Relaxed structures from a DFT study of these cases:
- bulk wurtzite Al0.75Y0.25N; ordered alloy with zigzag chains of the rarer cation, stress-free
- bulk fcc Cu; stress-free
- a shorted capacitor of wurtzite Al0.75Y0.25N (0001) between Cu(111) electrodes; 8 cation planes thick, ordered alloy with zigzag chains of the rarer cation, fcc Cu strained to fit the film, abrupt single-domain model

They can include metastable forms, forms that only their symmetry keeps from distorting, and reference structures, such as a clean host or a free molecule. Many lattices were held, and may come from another functional. Learned potentials proposed many of the starting structures, and made any amorphous part.

A periodic stack of film and electrode (24 Al, 35 Cu, 32 N and 8 Y atoms), relaxed in r2SCAN+rVV10 with its third lattice vector free:
99
Lattice="6.4984 0 0 -3.4412 5.7344 0 -2.3206 -0.0953 31.2226" pbc="T T T"
Y 2.853 5.527 0.085
N 1.623 3.148 1.784
N 0.106 5.618 1.806
N -1.676 2.856 1.881
Al -0.015 3.848 2.449
N -3.467 5.679 2.382
Y 1.831 1.07 2.538
Al 4.891 0.969 2.577
Al 3.203 3.802 2.587
N 4.632 1.062 4.408
N 3.156 3.525 4.414
N -0.087 3.796 4.418
N 1.716 0.985 4.866
Al -1.72 2.82 5.055
Al 1.545 2.848 5.127
Y -3.578 5.611 5.093
Al -0.162 5.691 5.121
N -1.662 2.854 7.003
N 1.579 3.117 6.966
N 0.096 5.59 6.96
N -3.472 5.668 7.427
Al -0.036 3.831 7.617
Y 1.821 1.043 7.672
Al 4.899 0.955 7.681
Al 3.19 3.802 7.68
N 4.64 1.053 9.521
N 3.157 3.527 9.521
N -0.095 3.794 9.565
N 1.713 0.978 9.996
Al -1.724 2.815 10.174
Al 1.547 2.845 10.245
Y -3.581 5.601 10.231
Al -0.159 5.688 10.247
N -1.659 2.85 12.127
N 1.585 3.119 12.083
N 0.101 5.59 12.086
N -3.47 5.665 12.555
Al -0.028 3.83 12.743
Y 1.824 1.044 12.791
Al 4.901 0.955 12.807
Al 3.195 3.797 12.803
N 4.642 1.051 14.647
N 3.161 3.518 14.639
N -0.084 3.792 14.701
N 1.711 0.971 15.112
Al -1.722 2.813 15.29
Y -3.58 5.593 15.347
Al 3.281 -0.037 15.376
Al 1.568 2.83 15.378
N -1.662 2.86 17.247
N 1.61 3.105 17.222
N 0.088 5.609 17.222
N -3.508 5.667 17.639
Al -0.023 3.826 17.833
Al -1.602 0.97 17.961
Y 1.785 1.022 17.992
Al -3.297 3.819 18
Cu -0.411 0.032 20.145
Cu -2.361 1.666 20.304
Cu -0.044 2.52 20.298
Cu -1.961 4.132 20.305
Cu 0.312 4.96 20.306
Cu 2.255 3.292 20.358
Cu 1.855 0.864 20.659
Cu -0.906 1.302 22.347
Cu -2.842 2.935 22.445
Cu -0.557 3.783 22.43
Cu 1.739 4.61 22.414
Cu 3.303 0.499 22.529
Cu -2.485 5.381 22.482
Cu 1.346 2.185 22.556
Cu -1.819 0.158 24.547
Cu 0.451 0.968 24.538
Cu -1.437 2.585 24.496
Cu -3.373 4.243 24.538
Cu -1.074 5.069 24.527
Cu 2.764 1.799 24.581
Cu 0.834 3.449 24.58
Cu 1.847 0.651 26.594
Cu -1.928 3.881 26.555
Cu 0.324 4.761 26.622
Cu -3.9 5.548 26.648
Cu -2.314 1.469 26.681
Cu -0.027 2.244 26.661
Cu 2.266 3.085 26.669
Cu -2.465 5.172 28.532
Cu 3.2 0.379 28.641
Cu -0.507 3.576 28.636
Cu -2.767 2.828 28.744
Cu -4.791 4.375 28.702
Cu 1.342 1.902 28.81
Cu -0.936 1.031 28.87
N 0.826 3.416 30.396
N 2.329 0.914 30.469
N -2.45 3.67 30.649
N -0.685 0.844 30.985
Al -0.811 2.696 31.155
Al 2.444 2.697 31.159
Al -2.544 5.584 31.168
